Relaxed structures: amorphous Si24Sb17Se59

A learned potential made each cell by melting and quenching, and DFT then relaxed it at 0 K.

A cell of the glass, with its volume free (Sb16Se57Si23), relaxed in r2SCAN+rVV10:
96
Lattice="14.4516 0 0 0 14.4516 0 0 0 14.4516" pbc="T T T"
Se 2.084 2.949 0.129
Se 10.973 11.233 0.2
Sb 8.858 0.674 0.349
Si 4.323 2.938 0.572
Si 10.638 9.039 0.788
Si 7.13 9.292 0.916
Se 12.835 1.712 1.035
Sb 3.843 6.277 1.157
Se 10.656 4.978 1.387
Si 12.4 6.471 1.679
Se 14.188 5.075 1.769
Se 8.172 2.639 1.85
Si 12.39 3.665 2.117
Se 1.782 8.834 2.137
Se 4.428 11.516 2.094
Si 10 11.836 2.163
Sb 6.365 7.171 2.28
Se 7.859 10.916 2.424
Sb 6.142 1.103 2.477
Se 0.808 12.457 2.457
Se 9.999 14.069 2.459
Se 4.389 2.999 2.868
Si 2.381 10.895 2.946
Sb 10.189 8.754 3.415
Se 0.428 1.377 3.704
Se 12.476 7.536 3.657
Se 11.154 11.106 3.982
Se 5.092 8.283 4.244
Se 11.825 3.423 4.314
Si 1.078 13.742 4.353
Se 3.297 14.131 4.802
Sb 12.73 0.707 5.086
Se 2.497 10.459 5.2
Se 1.542 7.045 5.449
Se 6.016 11.887 5.461
Se 9.599 1.191 5.833
Sb 14.076 4.064 5.763
Se 7.866 6.04 5.865
Si 3.808 12.18 5.873
Si 5.779 7.023 6
Se 14.227 13.055 6.034
Sb 6.364 14.302 6.382
Se 4.48 5.218 6.631
Sb 14.02 8.266 6.595
Se 12.643 6.001 7.037
Sb 9.008 13.385 7.118
Se 13.373 2.064 7.235
Si 2.529 6.203 7.315
Se 9.978 8.521 7.451
Si 8.027 7.335 7.738
Se 6.123 8.57 7.658
Se 3.235 1.475 7.944
Si 9.216 1.965 7.922
Se 1.405 4.322 8.126
Se 3.459 12.144 8.135
Se 7.124 2.894 8.242
Si 4.603 14.113 8.342
Se 10.472 3.818 8.415
Se 11.659 11.409 8.758
Sb 1.075 9.418 8.968
Se 2.887 7.559 9.092
Si 9.865 10.071 9.123
Se 7.806 11.118 9.177
Se 9.569 0.205 9.303
Sb 13.973 5.659 9.425
Si 8.496 4.171 9.553
Se 7.889 6.32 9.822
Si 3.45 1.605 10.204
Se 5.115 0.057 10.537
Sb 12.809 3.268 10.503
Se 13.619 8.59 10.559
Se 0.115 12.611 10.704
Se 2.902 10.175 11.133
Se 3.886 3.633 11.177
Se 9.821 9.191 11.237
Sb 12.643 10.933 11.182
Se 1.468 1.129 11.262
Si 7.789 10.292 11.329
Se 8.613 3.246 11.628
Se 6.077 8.873 11.812
Se 0.137 4.494 12.178
Si 1.551 11.584 12.171
Si 1.95 3.092 12.3
Sb 10.859 4.315 12.492
Se 7.419 11.936 12.855
Sb 11.304 1.601 13.42
Se 3.071 7.523 13.427
Se 2.899 13.021 13.379
Si 5.928 10.323 13.603
Se 0.285 10.446 13.745
Se 5.369 4.741 14.129
Se 8.793 8.129 14.231
Si 3.823 11.149 14.334
Se 5.3 0.965 14.447
Se 12.422 7.897 14.361
Si 2.224 9.411 14.396

A cell of the glass, with its volume free (Sb18Se61Si25), relaxed in r2SCAN+rVV10:
104
Lattice="15.0695 0 0 0 15.0695 0 0 0 15.0695" pbc="T T T"
Se 11.324 4.613 0.012
Si 4.674 5.96 0.189
Si 10.721 6.84 0.182
Si 0.104 10.339 0.16
Sb 8.11 2.334 0.286
Se 14.895 8.138 0.604
Se 4.473 8.161 0.709
Se 13.557 11.674 1.123
Se 14.352 1.805 1.289
Si 14.587 4.091 1.3
Se 1.901 10.921 1.446
Si 0.477 12.704 1.566
Si 1.723 4.727 1.757
Se 5.921 4.876 1.762
Si 7.793 6.216 1.906
Se 11.459 7.909 2.055
Se 11.062 1.352 2.841
Se 2.797 3.271 3.139
Se 9.321 5.018 3.121
Se 1.658 6.611 3.053
Se 7.801 14.641 3.054
Si 13.132 2.295 3.158
Se 13.38 4.551 3.226
Se 7.793 8.126 3.165
Se 0.513 13.889 3.503
Si 9.884 7.231 3.574
Se 4.064 14.462 3.667
Se 12.013 12.956 4.225
Se 14.549 10.247 4.385
Si 6.144 13.871 4.422
Si 2.583 5.107 4.52
Se 5.956 11.614 4.642
Si 11.754 0.143 4.682
Si 14.186 12.484 4.696
Sb 8.296 1.287 4.984
Sb 3.417 12.238 4.956
Se 4.387 6.328 5.093
Se 13.638 1.363 5.19
Se 10.557 7.996 5.581
Sb 13.092 7.232 6.054
Se 1.094 4.611 6.163
Se 10.209 0.145 6.316
Se 4.102 2.371 6.278
Sb 2.159 0.598 6.41
Se 6.634 14.928 6.403
Si 15.021 10.346 6.635
Se 14.674 12.655 6.938
Sb 5.622 5.106 7.039
Se 2.136 9.884 7.199
Se 9.525 5.125 7.264
Se 6.584 7.495 7.476
Sb 3.863 13.619 7.478
Si 2.614 3.543 7.57
Se 13.602 9.018 7.844
Se 7.871 11.803 7.875
Sb 12.627 5.036 8.136
Si 8.484 6.772 8.503
Se 1.467 1.889 8.623
Se 11.616 12.084 8.642
Se 7.289 2.499 8.732
Se 3.744 5.045 8.856
Se 9.74 8.595 8.921
Sb 2.154 11.854 8.999
Si 9.052 3.91 9.188
Se 0.023 5.203 9.202
Si 9.461 12.462 9.337
Se 13.361 0.373 9.618
Sb 7.598 9.892 9.656
Se 9.674 14.684 9.814
Se 10.817 2.894 9.983
Se 4.564 11.435 10.033
Si 11.819 13.849 10.072
Se 11.937 6.418 10.233
Se 8.075 5.626 10.434
Se 4.257 0.117 10.889
Si 13.939 5.722 11.036
Sb 6.718 14.306 10.964
Sb 7.229 2.012 11.286
Se 8.965 11.384 11.294
Se 1.162 14.129 11.481
Se 14.972 7.483 12.056
Sb 13.879 0.103 12.168
Sb 4.553 2.337 12.183
Si 4.276 10.702 12.169
Se 12.32 13.1 12.173
Se 3.056 8.783 12.28
Se 14.033 3.893 12.501
Sb 9.379 3.311 12.823
Se 10.77 1.143 12.911
Se 6.291 9.945 13.024
Se 0.227 10.949 13.023
Se 5.541 6.08 13.134
Si 1.522 12.829 13.288
Se 11.624 8.059 13.534
Si 4.873 8.233 13.523
Se 3.735 12.362 13.64
Sb 6.925 13.894 13.813
Si 13.733 7.254 13.923
Si 13.504 4.959 14.444
Sb 5.518 1.18 14.696
Se 2.715 4.885 14.78
Se 8.483 6.74 14.826
Sb 9.477 14.933 14.782
Se 1.026 14.244 15.025

A cell of the glass, with its volume free (Sb16Se57Si23), relaxed in r2SCAN+rVV10:
96
Lattice="14.3963 0 0 0 14.3963 0 0 0 14.3963" pbc="T T T"
Se 11.926 3.46 0.062
Se 10.8 8.995 0.111
Se 0.957 4.645 1.02
Si 3.212 13.693 1.031
Se 8.302 11.405 1.084
Se 4.492 5.612 1.285
Se 4.833 9.296 1.308
Se 7.73 7.606 1.428
Se 3.237 1.526 1.51
Si 2.359 6.386 1.556
Se 5.272 12.936 1.577
Si 10.294 10.527 1.734
Se 11.748 12.299 1.745
Se 1.392 12.677 1.924
Sb 0.895 9.169 2.093
Sb 9.301 5.75 2.283
Si 5.641 7.349 2.289
Se 12.918 8.077 2.358
Se 14.305 1.505 2.495
Se 7.525 3.912 2.815
Si 5.045 10.989 2.814
Si 0.626 3.605 2.995
Se 10.566 1.541 3.291
Se 2.036 7.326 3.583
Si 3.521 1.551 3.814
Se 10.126 9.726 3.881
Si 12.677 2.061 3.978
Se 2.713 3.803 4.089
Se 13.143 4.322 4.129
Si 12.366 9.328 4.165
Se 3.269 10.989 4.215
Se 6.825 11.059 4.221
Se 5.593 7.184 4.544
Se 13.594 11.239 4.53
Se 5.564 1.456 4.573
Se 1.989 0.342 5.04
Sb 6.548 4.746 5.045
Sb 9.214 5.991 5.234
Si 10.501 0.774 5.45
Se 12.739 0.842 5.919
Sb 5.015 11.767 5.977
Se 9.592 13.131 5.985
Se 12.776 8.269 6.164
Si 13.828 10.264 6.611
Se 8.689 8.162 6.661
Se 9.21 2.12 6.772
Sb 11.282 4.936 6.773
Sb 3.056 3.876 6.879
Sb 3.373 1.016 7.132
Se 1.662 10.133 7.079
Se 5.113 9.494 7.322
Sb 0.274 3.625 7.493
Si 8.673 0.091 7.606
Se 6.439 14.394 8.094
Si 8.228 6.825 8.418
Se 9.351 4.884 8.549
Se 5.992 6.188 8.573
Sb 12.471 11.289 8.568
Sb 0.812 6.1 8.83
Sb 1.387 1.602 9.242
Si 1.598 10.988 9.206
Si 5.168 10.462 9.352
Se 0.079 12.686 9.44
Se 3.591 12.12 9.635
Sb 12.533 6.571 9.724
Se 7.35 11.172 9.729
Se 9.507 14.092 9.721
Se 3.37 3.251 9.925
Si 7.341 13.423 9.956
Se 8.38 7.936 10.439
Si 6.199 7.284 10.547
Se 7.355 2.893 10.614
Sb 13.009 9.316 10.62
Se 1.227 9.297 10.688
Se 11.361 3.084 11.021
Se 4.702 8.952 11.004
Sb 1.969 5.036 11.265
Se 6.335 13.822 11.971
Se 0.485 3.071 12.125
Se 5.523 6.024 12.324
Se 12.992 6.32 12.347
Se 10.694 12.125 12.329
Si 7.219 1.485 12.414
Si 12.874 4.062 12.443
Si 6.934 4.247 12.42
Si 10.206 3.121 12.999
Sb 8.968 10.345 13.218
Se 2.691 13.5 13.18
Se 8.919 5.019 13.25
Se 9.238 1.109 13.444
Se 14.114 10.864 13.604
Se 13.384 14.259 13.624
Se 5.893 2.732 13.792
Si 12.301 12.268 13.925
Si 0.727 12.856 14.127
Se 1.678 7.883 14.371

A cell of the glass, with its volume free (Sb18Se61Si25), relaxed in r2SCAN+rVV10:
104
Lattice="14.9457 0 0 0 14.9457 0 0 0 14.9457" pbc="T T T"
Se 6.37 9.061 0.114
Se 1.471 1.331 0.498
Sb 5.863 14.912 0.582
Se 9.925 8.66 0.742
Se 13.545 3.412 0.772
Se 10.29 4.867 0.836
Sb 4.573 7.382 0.966
Si 14.802 12.131 1.046
Sb 11.63 11.331 1.22
Se 13.103 13.577 1.204
Se 13.902 10.086 1.58
Se 7.878 11.893 1.781
Si 3.543 12.835 1.911
Sb 11.177 6.922 2.221
Sb 7.847 9.3 2.194
Sb 2.651 9.121 2.301
Se 2.442 5.272 2.522
Se 6.866 5.178 2.634
Se 1.348 12.975 2.564
Se 4.423 10.925 2.803
Sb 5.832 2.781 2.922
Se 4.789 14.436 2.943
Se 9.476 14.717 3.355
Si 9.162 12.456 3.552
Se 11.008 11.181 3.745
Si 3.554 3.649 3.789
Se 2.048 1.901 3.931
Se 9.785 3.122 4.101
Si 8.439 4.981 4.242
Se 9.642 6.912 4.333
Si 2.145 6.113 4.636
Se 2.593 8.324 4.842
Se 14.895 5.591 5.09
Se 13.227 2.207 5.23
Sb 13.562 8.989 5.243
Si 9.18 14.495 5.621
Se 8.405 12.351 5.734
Se 3.665 4.818 5.774
Sb 13.933 11.587 5.913
Si 1.846 1.397 6.152
Si 8.959 2.873 6.223
Se 5.184 13.254 6.34
Se 1.491 14.085 6.291
Se 7.596 4.689 6.378
Se 7.659 1.004 6.478
Se 11.521 8.668 6.815
Se 11.153 14.378 6.796
Si 14.806 2.407 6.892
Si 12.039 1.511 7.06
Si 0.015 4.712 7.205
Si 3.446 14.265 7.431
Se 3.665 1.609 7.538
Sb 11.831 11.07 7.741
Se 5.258 9.819 7.763
Se 10.536 3.035 7.864
Se 0.185 8.693 8.078
Si 5.239 12.057 8.265
Se 13.167 5.483 8.434
Se 1.75 5.497 8.486
Se 13.701 1.336 8.619
Se 8.796 8.946 8.618
Se 5.599 6.316 8.897
Si 14.908 6.737 9.24
Si 6.865 9.843 9.389
Se 3.505 13.06 9.384
Sb 9.676 6.617 9.498
Se 7.102 12.101 9.609
Sb 13.588 9.923 9.772
Se 6.561 2.934 10.038
Se 0.267 11.938 10.368
Sb 2.665 9.069 10.45
Si 6.425 5.102 10.647
Se 10.191 13.349 10.641
Si 4.629 7.464 10.674
Se 11.224 7.931 11.151
Se 14.889 6.912 11.529
Se 6.409 8.9 11.495
Se 8.342 5.899 11.591
Sb 2.331 4.114 11.742
Se 9.654 1.92 11.805
Sb 3.897 1.743 11.972
Si 7.387 2.126 12.069
Si 9.104 14.689 12.144
Se 6.811 14.832 12.083
Si 12.72 6.519 12.161
Se 0.074 2.46 12.254
Se 4.862 5.709 12.251
Se 11.96 4.377 12.359
Si 14.261 12.265 12.394
Se 13.364 14.37 12.446
Sb 4.194 10.246 12.537
Si 11.45 13.134 12.531
Se 12.332 11.034 12.777
Sb 1.675 0.366 12.989
Se 3.164 8.232 13.78
Se 0.924 11.808 13.942
Se 7.069 3.255 13.999
Se 9.943 13.824 14.099
Se 1.794 4.94 14.203
Si 0.476 3.128 14.447
Se 13.069 7.031 14.388
Si 12.23 4.891 14.58
Se 3.969 13.28 14.628
Sb 4.642 2.516 14.877

A cell of the glass, with its volume free (Sb16Se57Si23), relaxed in r2SCAN+rVV10:
96
Lattice="14.5622 0 0 0 14.5622 0 0 0 14.5622" pbc="T T T"
Se 4.017 2.077 0.089
Se 0.835 8.841 0.187
Se 9.609 10.689 0.153
Se 3.438 6.075 0.287
Si 6.212 2.627 0.611
Se 4.424 9.875 0.923
Se 12.874 12.377 1.095
Se 0.213 4.9 1.217
Se 0.139 0.78 1.65
Se 6.469 4.559 1.766
Se 7.321 1.156 1.932
Se 8.535 7.182 1.94
Si 2.16 5.533 2.18
Se 10.928 0.485 2.342
Sb 10.286 9.166 2.334
Si 0.685 8.753 2.506
Se 4 13.133 2.617
Si 13.018 14.084 2.622
Si 3.419 10.916 2.753
Se 7.482 11.986 2.818
Se 9.85 3.978 2.999
Se 13.255 8.102 2.996
Si 7.738 3.133 3.068
Se 1.205 10.87 3.196
Se 3.077 3.833 3.357
Se 2.314 7.404 3.497
Si 11.083 2.22 3.8
Se 13.245 3.005 3.942
Si 5.598 12.263 4.012
Sb 11.867 11.454 4.297
Sb 8.411 10.08 4.369
Se 4.593 10.307 4.632
Se 13.502 13.45 4.717
Se 6.853 2.718 5.117
Se 6.932 6.546 5.098
Se 10.795 7.668 5.071
Sb 14.466 5.913 5.416
Se 6.139 13.723 5.724
Sb 2.095 3.983 5.799
Se 10.692 1.722 6.002
Sb 9.738 12.012 6.085
Si 12.715 2.771 6.161
Sb 12.911 9.55 6.207
Si 7.15 4.659 6.331
Sb 3.837 6.062 6.655
Sb 8.866 7.404 6.719
Se 14.349 1.431 7.058
Se 12.783 4.785 7.173
Se 0.504 7.564 7.345
Se 9.123 4.847 7.402
Se 6.411 10.39 7.5
Se 14.444 11.425 7.635
Si 5.842 12.597 7.666
Se 5.462 4.404 7.877
Sb 10.783 10.158 8.063
Se 3.713 12.854 8.493
Se 11.568 13.853 8.642
Se 3.15 9.33 8.806
Sb 3.781 0.828 8.937
Si 13.23 0.804 8.924
Si 12.632 11.808 8.874
Se 7.492 13.433 9.04
Sb 2.28 6.682 9.062
Si 5.391 9.504 9.368
Sb 6.555 1.163 9.521
Se 6.363 7.477 9.682
Se 0.603 4.06 9.815
Se 11.833 2.357 9.914
Se 0.512 0.015 10.02
Se 11.651 6.061 10.176
Si 12.985 4.241 10.508
Se 0.02 8.106 10.743
Sb 1.672 9.844 11.161
Se 13.045 11.526 11.165
Se 4.001 4.05 11.325
Se 9.355 9.031 11.254
Se 5.943 10.613 11.274
Se 4.751 0.344 11.411
Si 7.12 8.635 11.53
Si 14.063 13.477 11.738
Sb 1.633 3.267 12.133
Se 3.424 8.15 12.28
Si 11.474 6.101 12.485
Si 4.892 2.389 12.568
Se 12.805 0.394 12.928
Se 12.978 4.349 12.868
Se 7.072 2.733 13.033
Se 9.545 5.232 13.307
Se 1.169 13.018 13.251
Sb 0.947 5.825 13.412
Se 6.561 7.474 13.411
Se 12.111 8.045 13.478
Si 9.951 8.883 13.467
Si 8.672 7.149 14.262
Si 3.027 8.411 14.483
Si 14.083 13.944 14.544

A cell of the glass, with its volume free (Sb18Se61Si25), relaxed in r2SCAN+rVV10:
104
Lattice="14.8947 0 0 0 14.8947 0 0 0 14.8947" pbc="T T T"
Se 9.335 4.138 0.029
Se 2.326 5.118 0.019
Si 11.394 5.178 0.131
Si 3.763 6.886 0.122
Se 12.861 14.216 0.058
Si 3.606 0.509 0.449
Sb 8.36 8.151 0.721
Se 2.586 13.388 0.844
Se 11.666 10.825 0.905
Se 6.231 9.601 0.969
Se 2.032 1.846 1.482
Si 9.4 13.541 1.492
Si 11.672 13.028 1.586
Se 5.472 0.215 1.74
Se 0.458 7.524 1.706
Si 3.005 3.854 1.835
Si 5.828 5.843 1.938
Se 11.694 5.634 2.346
Se 4.03 7.417 2.421
Se 5.229 3.728 2.493
Se 8.929 0.613 2.576
Sb 9.874 9.959 2.602
Sb 11.33 1.645 2.713
Sb 9.658 4.008 2.654
Se 8.233 11.983 2.652
Si 3.988 13.611 2.659
Se 7.623 6.711 2.944
Si 1.897 6.63 3.23
Se 0.833 11.098 3.185
Se 4.815 11.659 3.413
Si 0.231 8.93 3.494
Se 1.812 4.451 3.707
Si 12.567 13.129 3.791
Se 12.968 9.121 4.159
Se 14.206 14.74 4.161
Si 13.8 11.262 4.42
Se 3.111 14.454 4.623
Se 1.55 7.862 5.067
Se 11.351 2.023 5.277
Se 10.873 12.967 5.331
Se 9.78 8.152 5.447
Si 4.046 12.533 5.397
Se 12.966 5.726 5.463
Se 5.929 9.173 5.804
Si 13.277 1.002 5.913
Se 8.373 3.687 6.04
Se 2.726 10.994 6.431
Se 14.833 2.568 6.552
Se 14.228 11.573 6.642
Sb 8.282 9.609 6.982
Se 5.662 12.717 7.021
Si 13.379 4.251 7.127
Si 12.311 12.737 7.116
Sb 10.206 6.279 7.264
Si 4.819 10.573 7.256
Sb 6.299 6.1 7.415
Sb 12.857 7.461 7.549
Si 9.457 2.915 7.78
Se 12.978 14.777 7.895
Se 9.253 0.65 8.062
Se 3.188 4.003 8.135
Sb 3.833 7.344 8.3
Sb 5.894 3.45 8.456
Se 11.62 3.58 8.49
Se 14.373 5.582 8.713
Se 11.438 11.369 8.729
Sb 8.188 7.523 9.017
Se 4.743 9.669 9.308
Se 8.594 3.648 9.826
Se 0.496 9.352 9.941
Se 7.641 11.442 9.897
Se 2.653 0.183 10.175
Sb 9.812 12.826 10.177
Si 3.382 4.459 10.336
Se 11.997 8.226 10.471
Sb 8.875 1.088 10.562
Se 14.248 12.946 10.577
Se 3.247 6.681 10.751
Se 5.351 3.588 11.031
Si 0.308 11.054 11.444
Se 11.346 1.204 11.518
Si 14.041 8.368 11.522
Si 1.254 13.825 11.474
Sb 13.24 4.554 11.648
Se 1.724 3.571 11.671
Sb 10.823 6.245 11.661
Si 7.369 10.433 11.919
Si 2.48 1.472 12.06
Se 6.506 8.309 12.133
Se 2.282 11.904 12.161
Se 14.803 6.491 12.477
Sb 10.784 12.141 12.819
Se 5.677 11.599 12.946
Se 9.329 9.993 12.975
Se 0.744 0.436 13.125
Se 14.042 10.018 13.114
Se 4.402 1.252 13.351
Si 5.387 9.479 13.758
Se 3.168 8.762 13.894
Sb 8.764 13.914 13.88
Se 11.351 7.216 14.028
Sb 10.881 1.007 14.09
Se 13.02 3.819 14.211
Se 5.813 6.006 14.548
